Relaxed structures from a DFT study of interstitial O in amorphous In-Ga-Zn oxide (In:Ga:Zn = 2:1:1)

They can include metastable forms and reference structures, such as a clean host or a free molecule. Learned potentials proposed many of the starting structures, and made any amorphous part.

A periodic cell (Ga18In36O100Zn18, charge -1, net moment 1 μB), relaxed in r2SCAN:
172
Lattice="13.1053 0 0 0 13.1053 0 0 0 13.1053" pbc="T T T"
O 4.9 11.343 0.142
O 2.086 2.119 0.256
In 11.095 4.637 0.327
O 2.306 5.559 0.317
O 8.975 4.365 0.416
Zn 11.629 11.478 0.403
O 6.435 0.521 0.512
O 12.311 0.944 0.51
O 10.223 6.936 0.51
In 2.845 10.961 0.483
In 8.46 12.999 0.603
Ga 1.006 0.637 0.693
Ga 8.857 9.818 0.722
In 4.401 5.569 0.84
In 8.022 6.338 0.82
O 7.557 8.45 0.941
In 5.711 2.402 1.07
In 0.987 6.948 1.288
O 1.804 9.323 1.278
O 10.206 12.316 1.484
O 12.571 5.503 1.57
O 4.807 8.639 1.635
O 6.23 5.755 1.879
In 10.93 1.277 2.03
O 8.86 1.51 1.997
O 12.54 11.185 2.049
In 5.377 12.207 2.057
O 4.375 1.276 2.287
In 2.592 2.557 2.282
O 10.902 3.423 2.286
O 12.602 8.134 2.378
O 9.692 9.6 2.399
Ga 0.379 9.72 2.388
O 1.522 0.361 2.462
O 3.898 4.231 2.546
In 10.581 7.676 2.53
O 6.956 10.865 2.509
O 3.524 11.212 2.513
O 6.881 3.077 2.593
In 8.858 3.834 2.562
O 9.149 6.04 2.792
O 2.405 7.069 2.812
In 6.519 8.851 2.843
O 0.592 2.885 2.876
In 3.205 8.983 2.969
In 12.506 4.441 3.33
In 10.807 11.286 3.28
Zn 7.64 1.412 3.558
O 6.273 0.126 3.718
Zn 3.082 5.577 3.717
O 11.574 0.472 3.84
In 5.855 4.508 3.764
Zn 2.277 12.062 3.753
O 1.445 9.923 3.956
In 0.424 1.181 4.151
Ga 4.629 1.226 4.211
Zn 7.542 11.678 4.196
O 2.762 2.074 4.396
O 6.929 7.637 4.441
O 4.734 9.128 4.378
O 9.367 11.872 4.626
O 7.834 4.545 4.684
O 10.308 7.833 4.683
O 4.683 5.85 4.804
O 8.885 1.917 4.882
In 8.596 6.504 4.87
O 3.912 12.73 4.909
O 1.746 4.992 5.036
O 11.627 5.05 5.045
O 11.907 10.382 4.973
O 5.471 2.651 5.056
Zn 10.085 0.489 5.227
Ga 0.328 9.372 5.339
O 1.127 12.66 5.32
Ga 5.138 7.558 5.361
Zn 4.709 10.87 5.406
Ga 2.046 3.247 5.633
O 0.346 7.52 5.618
O 6.591 10.775 5.613
Zn 10.354 9.519 5.736
O 0.286 2.609 5.761
O 3.136 7.744 6.131
Ga 1.855 6.46 6.171
In 8.112 3.188 6.324
In 11.521 6.823 6.263
In 12.005 3.808 6.704
O 9.508 6.314 6.803
In 2.882 12.899 6.773
O 11.044 0.222 6.919
O 3.501 10.912 6.884
In 12.87 12.168 6.896
Zn 4.955 2.476 6.962
O 5.822 7.413 7.034
O 0.719 10.182 6.978
O 2.97 2.853 7.122
O 9.265 10.232 7.102
Ga 7.484 10.773 7.146
O 10.051 3.285 7.187
O 11.201 8.545 7.436
In 2.557 9.185 7.529
O 6.859 2.093 7.643
O 7.929 12.455 7.739
O 7.457 4.712 7.846
O 2.123 5.414 7.832
Zn 5.741 5.722 7.845
O 1.172 0.334 7.929
O 4.521 0.606 7.939
O 12.289 5.566 7.902
Zn 10.649 1.794 8.166
In 9.932 12.091 8.328
Zn 6.443 0.33 8.384
O 4.94 4.042 8.396
Ga 8.951 5.616 8.399
O 0.979 7.901 8.394
Zn 5.552 8.566 8.539
O 7.025 9.772 8.619
O 12.388 2.785 8.659
Ga 3.093 3.964 8.692
In 9.494 8.826 8.713
O 11.949 11.386 8.673
Ga 0.756 6.165 8.83
In 12.638 9.364 8.764
Ga 0.737 1.706 9.083
Zn 6.683 3.361 9.139
O 3.823 9.142 9.154
O 8.392 7.205 9.303
Zn 3.496 0.663 9.587
O 10.005 0.798 9.641
O 2.34 2.457 9.697
O 5.556 6.747 9.669
O 9.66 4.702 9.812
O 9.287 10.711 9.842
O 2.63 12.05 9.971
In 11.641 4.313 10.086
O 11.141 8.739 10.235
O 0.428 5.145 10.32
Ga 3.685 10.584 10.251
O 0.787 9.91 10.438
O 7.155 13.079 10.42
In 7.344 10.791 10.546
O 5.318 11.312 10.495
O 0.15 0.885 10.605
O 3.342 4.691 10.562
O 2.392 7.127 10.636
Ga 8.484 1.228 10.67
O 7.618 2.84 10.697
Ga 7.107 7.184 10.66
Ga 4.096 6.421 10.759
In 0.684 11.981 10.799
Zn 10.713 10.558 11.066
O 4.349 1.265 11.204
O 6.75 8.883 11.288
Ga 1.691 8.63 11.404
Zn 8.562 4.328 11.512
In 11.436 1.08 11.643
Zn 1.602 5.611 11.702
O 11.57 5.871 11.689
O 11.817 11.98 11.679
In 3.217 2.895 11.764
O 11.361 3.188 11.833
O 7.619 5.989 11.881
O 3.228 9.65 11.887
In 5.524 12.87 11.858
O 9.409 0.968 12.229
In 11.428 7.916 12.176
O 4.788 6.937 12.376
O 0.416 7.813 12.491
O 8.043 11.136 12.743
In 5.382 8.961 12.829
O 1.47 12.254 12.804
O 10.525 9.731 12.864
O 4.767 3.687 12.952

A periodic cell (Ga18In36O100Zn18, charge -1, net moment 1 μB), relaxed in HSE06:
172
Lattice="13.1053 0 0 0 13.1053 0 0 0 13.1053" pbc="T T T"
O 4.855 11.425 0.163
O 2.093 2.13 0.271
In 11.116 4.635 0.296
O 2.326 5.573 0.304
O 9.009 4.386 0.366
Zn 11.601 11.464 0.418
O 6.458 0.539 0.509
O 12.315 0.978 0.523
O 10.237 6.957 0.52
In 2.841 10.971 0.508
In 8.475 13.024 0.592
Ga 1.006 0.656 0.715
Ga 8.845 9.82 0.723
In 4.415 5.528 0.826
In 8.037 6.352 0.802
O 7.568 8.443 0.955
In 5.701 2.382 1.093
In 0.996 6.934 1.277
O 1.794 9.341 1.281
O 12.607 5.459 1.514
O 10.201 12.337 1.501
O 4.802 8.689 1.617
O 6.241 5.744 1.848
In 10.934 1.272 2.045
O 8.872 1.534 1.995
O 12.512 11.149 2.06
In 5.376 12.191 2.066
O 10.899 3.423 2.247
O 4.359 1.28 2.288
In 2.587 2.567 2.299
O 12.59 8.101 2.349
O 9.692 9.601 2.389
Ga 0.363 9.691 2.397
O 1.503 0.374 2.482
In 8.856 3.829 2.463
O 3.899 4.231 2.541
In 10.56 7.679 2.522
O 6.929 10.85 2.535
O 3.516 11.209 2.534
O 6.892 3.094 2.576
O 9.142 6.001 2.777
O 2.398 7.081 2.799
In 6.508 8.844 2.825
O 0.604 2.901 2.914
In 3.196 8.986 2.962
In 12.477 4.436 3.284
In 10.79 11.261 3.278
Zn 7.639 1.439 3.567
O 6.273 0.136 3.69
Zn 3.09 5.593 3.707
O 11.581 0.509 3.849
In 5.863 4.503 3.761
Zn 2.269 12.075 3.76
O 1.426 9.893 3.957
In 0.425 1.193 4.175
Ga 4.622 1.222 4.203
Zn 7.525 11.675 4.212
O 2.757 2.072 4.4
O 6.946 7.654 4.426
O 4.723 9.11 4.367
O 9.364 11.866 4.607
O 7.798 4.546 4.722
O 10.292 7.798 4.668
O 4.705 5.869 4.765
In 8.587 6.48 4.844
O 8.853 1.878 4.93
O 11.88 10.314 4.938
O 3.911 12.736 4.912
O 5.45 2.652 5.033
O 11.671 5.04 5.023
O 1.795 4.995 5.052
Zn 10.089 0.47 5.229
Ga 5.162 7.558 5.348
Ga 0.314 9.357 5.344
O 1.115 12.664 5.337
Zn 4.7 10.851 5.404
Ga 2.056 3.25 5.634
O 6.577 10.791 5.641
O 0.341 7.51 5.653
O 0.305 2.605 5.785
Zn 10.346 9.482 5.752
Ga 1.861 6.454 6.184
In 11.513 6.804 6.245
O 3.127 7.741 6.158
In 8.136 3.199 6.334
In 12.009 3.801 6.681
O 9.513 6.276 6.772
In 2.889 12.887 6.766
O 11.058 0.187 6.921
Zn 4.955 2.493 6.949
O 3.462 10.901 6.856
In 12.89 12.169 6.935
O 5.809 7.421 7.031
O 0.698 10.173 6.98
O 2.981 2.871 7.125
O 9.251 10.197 7.12
O 10.077 3.257 7.17
Ga 7.48 10.759 7.165
O 11.199 8.509 7.455
In 2.537 9.182 7.53
O 6.851 2.108 7.622
O 7.938 12.442 7.74
O 1.196 0.326 7.938
O 4.515 0.592 7.931
O 7.47 4.717 7.864
O 2.111 5.417 7.85
O 12.291 5.547 7.871
Zn 5.761 5.732 7.856
Zn 10.682 1.764 8.15
Zn 6.453 0.339 8.348
In 9.925 12.079 8.328
O 4.936 4.06 8.408
Ga 8.958 5.638 8.389
O 0.974 7.91 8.438
Zn 5.527 8.576 8.531
O 6.978 9.803 8.642
O 12.404 2.774 8.652
Ga 3.092 3.968 8.695
In 9.527 8.833 8.741
O 11.921 11.355 8.658
Ga 0.727 6.164 8.817
In 12.636 9.36 8.776
Ga 0.748 1.696 9.089
Zn 6.681 3.359 9.13
O 3.805 9.183 9.145
O 8.395 7.231 9.287
Zn 3.5 0.662 9.583
O 9.998 0.784 9.62
O 2.336 2.463 9.703
O 5.558 6.764 9.679
O 9.691 4.733 9.791
O 9.273 10.705 9.85
In 11.652 4.286 10.047
O 2.632 12.059 10.014
O 0.382 5.199 10.331
O 11.152 8.753 10.258
Ga 3.688 10.596 10.272
O 7.155 13.077 10.43
O 0.785 9.925 10.461
O 0.139 0.866 10.595
O 3.336 4.684 10.58
In 7.334 10.796 10.557
O 5.318 11.306 10.555
Ga 8.494 1.217 10.658
O 7.648 2.837 10.67
O 2.423 7.143 10.659
Ga 7.115 7.207 10.651
Ga 4.106 6.406 10.765
In 0.704 11.983 10.857
Zn 10.717 10.58 11.065
O 4.356 1.27 11.196
O 6.745 8.89 11.313
Ga 1.692 8.634 11.408
Zn 8.562 4.346 11.471
O 11.533 5.898 11.633
In 11.455 1.088 11.663
Zn 1.619 5.617 11.682
O 11.828 11.99 11.701
In 3.228 2.881 11.773
O 11.394 3.2 11.811
O 7.646 6.016 11.864
O 3.234 9.653 11.907
In 5.528 12.892 11.871
O 9.429 0.966 12.213
In 11.433 7.944 12.207
O 4.805 6.905 12.38
O 0.412 7.811 12.492
In 5.339 8.923 12.805
O 8.045 11.154 12.765
O 1.473 12.268 12.841
O 10.51 9.746 12.86
O 4.777 3.654 12.959

A periodic cell (Ga18In36O100Zn18, charge -2), relaxed in r2SCAN:
172
Lattice="13.1053 0 0 0 13.1053 0 0 0 13.1053" pbc="T T T"
O 4.874 11.426 0.144
O 2.059 2.109 0.237
O 2.123 5.51 0.239
In 11.101 4.699 0.329
O 8.974 4.371 0.407
Zn 11.621 11.442 0.379
O 6.443 0.561 0.501
O 12.297 0.916 0.491
O 10.19 6.931 0.518
In 2.856 10.988 0.498
In 8.439 12.955 0.621
Ga 0.992 0.627 0.68
Ga 8.905 9.756 0.691
In 7.984 6.323 0.831
In 4.226 5.626 0.91
O 7.57 8.436 0.946
In 5.697 2.443 1.053
In 0.969 6.953 1.327
O 1.846 9.352 1.311
O 10.204 12.287 1.471
O 4.856 8.779 1.632
O 12.453 5.621 1.735
O 6.152 5.782 1.868
In 10.922 1.256 2.01
O 8.85 1.482 2.01
O 12.535 11.199 2.038
In 5.38 12.24 2.056
O 4.369 1.301 2.278
In 2.574 2.568 2.255
O 10.909 3.399 2.258
O 1.516 0.36 2.45
O 9.724 9.555 2.384
Ga 0.408 9.762 2.387
In 8.874 3.816 2.527
In 10.636 7.606 2.509
O 12.66 8.167 2.454
O 6.989 10.925 2.507
O 3.536 11.248 2.536
O 6.886 3.104 2.582
O 3.849 4.24 2.584
O 2.658 7.007 2.591
O 0.57 2.886 2.841
O 9.128 5.993 2.806
In 6.571 8.901 2.838
In 3.244 9 2.968
In 10.79 11.255 3.265
In 12.47 4.4 3.384
Zn 7.629 1.445 3.575
O 6.261 0.158 3.727
In 5.854 4.544 3.745
O 11.572 0.482 3.831
Zn 3.073 5.593 3.778
Zn 2.281 12.08 3.768
O 1.474 9.931 3.963
In 0.422 1.19 4.137
Ga 4.605 1.254 4.199
Zn 7.539 11.724 4.213
O 2.729 2.09 4.378
O 6.96 7.677 4.447
O 4.766 9.161 4.377
O 9.373 11.876 4.622
O 10.331 7.806 4.667
O 7.782 4.572 4.75
O 4.697 5.88 4.812
O 8.892 1.938 4.891
In 8.612 6.499 4.878
O 3.902 12.768 4.927
O 5.446 2.674 5.036
O 1.721 5.022 5.045
O 11.906 10.389 4.971
O 11.553 5.011 5.074
Zn 10.091 0.496 5.22
Ga 0.327 9.37 5.318
O 1.12 12.676 5.319
Ga 5.167 7.586 5.36
Zn 4.705 10.908 5.406
Ga 2.032 3.265 5.627
O 0.349 7.52 5.551
O 6.584 10.815 5.618
O 0.262 2.645 5.722
Zn 10.358 9.497 5.724
O 3.123 7.802 6.055
Ga 1.855 6.501 6.196
In 8.125 3.211 6.346
In 11.55 6.808 6.257
In 12.001 3.809 6.754
O 9.522 6.35 6.84
In 2.876 12.941 6.794
O 11.031 0.207 6.924
Zn 4.966 2.471 6.937
O 3.51 10.951 6.896
In 12.859 12.155 6.885
O 0.726 10.178 6.959
O 2.941 2.817 7.112
O 5.797 7.421 7.055
O 9.237 10.172 7.091
O 10.036 3.301 7.247
Ga 7.47 10.753 7.156
O 11.227 8.546 7.412
In 2.577 9.209 7.501
O 6.884 2.081 7.631
O 7.945 12.431 7.745
O 2.283 5.459 7.784
O 12.414 5.591 7.84
O 1.147 0.316 7.938
O 7.487 4.723 7.915
Zn 5.748 5.725 7.872
O 4.539 0.615 7.953
Zn 10.644 1.78 8.189
O 4.97 4.005 8.312
O 1.019 7.858 8.303
In 9.936 12.056 8.336
Zn 6.463 0.325 8.374
Ga 8.994 5.616 8.437
Zn 5.523 8.552 8.581
O 6.964 9.796 8.633
O 12.366 2.75 8.661
Ga 3.122 3.946 8.684
In 9.518 8.775 8.695
In 12.674 9.318 8.739
O 11.941 11.339 8.654
Ga 0.904 6.117 8.837
Ga 0.736 1.709 9.089
Zn 6.673 3.344 9.139
O 3.784 9.147 9.17
O 8.349 7.21 9.303
Zn 3.522 0.704 9.613
O 10.004 0.758 9.651
O 2.36 2.413 9.68
O 5.472 6.75 9.706
O 9.295 10.645 9.839
O 9.806 4.853 9.884
O 2.652 12.087 10.004
O 0.692 4.82 10.1
In 11.775 4.348 10.185
O 11.177 8.65 10.214
Ga 3.681 10.601 10.255
O 0.839 9.909 10.375
O 7.15 13.078 10.414
O 3.484 4.62 10.482
O 5.321 11.301 10.535
O 0.14 0.88 10.61
O 2.243 7.055 10.644
In 7.348 10.772 10.563
Ga 8.488 1.214 10.68
O 7.69 2.859 10.659
Ga 7.058 7.152 10.655
Ga 3.974 6.37 10.794
In 0.684 11.977 10.786
Zn 10.746 10.478 11.047
O 4.372 1.342 11.226
O 6.72 8.857 11.287
Ga 1.694 8.636 11.406
Zn 8.631 4.343 11.497
In 11.415 1.063 11.632
O 11.814 11.94 11.653
In 3.164 2.965 11.76
O 11.268 3.165 11.839
Zn 1.053 5.718 11.777
O 12.046 5.776 11.846
In 5.51 12.908 11.848
O 7.591 5.965 11.877
O 3.231 9.652 11.892
In 11.424 7.777 12.148
O 9.393 0.914 12.24
O 4.639 6.946 12.411
O 0.416 7.946 12.562
O 8.063 11.092 12.736
In 5.339 8.935 12.8
O 10.557 9.663 12.834
O 1.448 12.232 12.803
O 4.668 3.737 13.023

A periodic cell (Ga18In36O100Zn18, charge -2), relaxed in HSE06:
172
Lattice="13.1053 0 0 0 13.1053 0 0 0 13.1053" pbc="T T T"
O 2.092 2.088 0.233
O 2.141 5.539 0.218
O 9.045 4.364 0.327
In 11.169 4.625 0.279
O 4.354 12.251 0.321
O 6.552 0.649 0.431
Zn 11.653 11.447 0.387
O 12.309 0.919 0.495
O 10.134 6.979 0.527
In 2.825 10.956 0.55
In 8.455 12.942 0.631
Ga 1.01 0.623 0.699
Ga 8.916 9.706 0.654
In 7.991 6.291 0.795
In 4.227 5.571 0.879
O 7.529 8.416 0.932
In 5.733 2.434 1.078
In 0.983 6.966 1.302
O 1.781 9.333 1.34
O 4.849 9.076 1.496
O 10.211 12.289 1.486
O 12.497 5.583 1.656
O 6.149 5.787 1.819
In 10.957 1.217 2.026
O 8.893 1.502 2.014
O 12.477 11.141 2.083
In 5.271 12.314 2.143
O 10.962 3.372 2.179
O 4.4 1.383 2.338
In 2.591 2.57 2.26
In 8.923 3.752 2.364
O 12.621 8.111 2.429
O 9.666 9.523 2.369
Ga 0.359 9.715 2.439
O 1.513 0.384 2.477
In 10.596 7.586 2.5
O 6.901 11.004 2.504
O 6.93 3.153 2.577
O 3.853 4.251 2.574
O 2.685 7.029 2.551
O 3.497 11.184 2.639
O 9.113 5.893 2.788
In 6.527 8.982 2.809
O 0.616 2.918 2.875
In 3.233 9.007 2.934
In 12.463 4.405 3.318
In 10.731 11.189 3.259
Zn 7.639 1.493 3.589
O 6.263 0.214 3.749
In 5.866 4.566 3.742
Zn 3.089 5.618 3.749
Zn 2.238 12.079 3.789
O 11.601 0.556 3.86
O 1.433 9.88 3.986
In 0.445 1.23 4.166
Ga 4.594 1.305 4.241
Zn 7.503 11.763 4.226
O 4.763 9.124 4.321
O 2.728 2.111 4.401
O 6.984 7.721 4.376
O 10.307 7.755 4.635
O 9.357 11.906 4.586
O 4.711 5.926 4.771
In 8.586 6.481 4.843
O 8.888 1.963 4.918
O 7.648 4.647 4.901
O 11.852 10.303 4.946
O 3.9 12.794 4.915
O 5.434 2.724 5.045
O 11.612 4.98 5.037
O 1.781 5.047 5.05
Zn 10.101 0.512 5.208
Ga 5.226 7.599 5.334
O 1.101 12.692 5.347
Ga 0.304 9.358 5.354
Zn 4.679 10.887 5.364
Ga 2.049 3.297 5.643
O 0.362 7.511 5.596
O 6.557 10.8 5.603
O 0.298 2.646 5.77
Zn 10.328 9.436 5.751
O 3.146 7.83 6.13
Ga 1.902 6.517 6.192
In 11.553 6.773 6.207
In 8.121 3.229 6.363
In 11.993 3.787 6.733
O 9.554 6.273 6.779
O 3.468 10.932 6.834
In 2.88 12.916 6.768
O 11.04 0.202 6.919
Zn 4.957 2.516 6.944
In 12.865 12.174 6.924
O 5.84 7.451 7.039
O 0.711 10.185 6.976
O 2.949 2.852 7.133
O 9.133 10.034 7.101
O 10.043 3.296 7.25
Ga 7.42 10.737 7.158
O 11.242 8.501 7.399
O 6.865 2.095 7.619
In 2.569 9.231 7.557
O 7.971 12.433 7.63
O 2.269 5.473 7.785
O 12.399 5.569 7.795
O 4.535 0.586 7.902
Zn 5.799 5.74 7.857
O 1.193 0.264 7.989
O 7.502 4.708 7.972
Zn 10.643 1.763 8.191
Zn 6.48 0.316 8.274
O 4.967 4.043 8.328
In 9.901 12.037 8.301
Ga 9.048 5.572 8.388
O 1.017 7.881 8.369
Zn 5.503 8.561 8.572
O 11.854 11.285 8.576
O 12.372 2.728 8.661
Ga 3.12 3.973 8.698
In 9.598 8.742 8.719
In 12.671 9.328 8.733
O 6.711 10.033 8.68
Ga 0.851 6.116 8.776
Ga 0.738 1.689 9.095
Zn 6.649 3.323 9.157
O 8.387 7.188 9.216
O 3.802 9.252 9.209
Zn 3.538 0.746 9.562
O 9.95 0.707 9.604
O 2.341 2.425 9.686
O 5.489 6.773 9.696
O 9.274 10.61 9.814
O 9.839 4.835 9.855
O 0.668 4.876 10.086
In 11.79 4.322 10.177
O 11.197 8.645 10.22
O 2.805 12.123 10.178
O 0.831 9.954 10.357
Ga 3.764 10.592 10.429
O 7.07 12.989 10.362
O 3.472 4.627 10.501
O 0.139 0.831 10.596
O 7.707 2.785 10.637
Ga 7.134 7.07 10.581
In 7.359 10.75 10.615
Ga 8.446 1.119 10.654
O 2.298 7.099 10.667
Ga 3.994 6.372 10.791
In 0.767 11.98 10.873
Zn 10.742 10.486 11.033
O 4.516 1.466 11.06
O 5.375 10.978 11.233
O 6.944 8.751 11.271
Zn 8.652 4.283 11.44
Ga 1.674 8.661 11.391
In 11.421 1.014 11.636
O 11.824 11.926 11.647
In 3.212 2.933 11.748
Zn 1.079 5.774 11.744
O 11.32 3.112 11.805
O 11.997 5.768 11.828
O 7.604 5.897 11.838
In 5.469 12.995 11.877
O 3.15 9.657 11.972
O 9.395 0.824 12.188
In 11.409 7.759 12.157
O 4.7 6.901 12.407
O 0.401 7.91 12.52
In 5.546 8.787 12.755
O 10.563 9.649 12.815
O 8.073 11.068 12.772
O 1.317 12.153 12.904
O 4.679 3.691 13.039
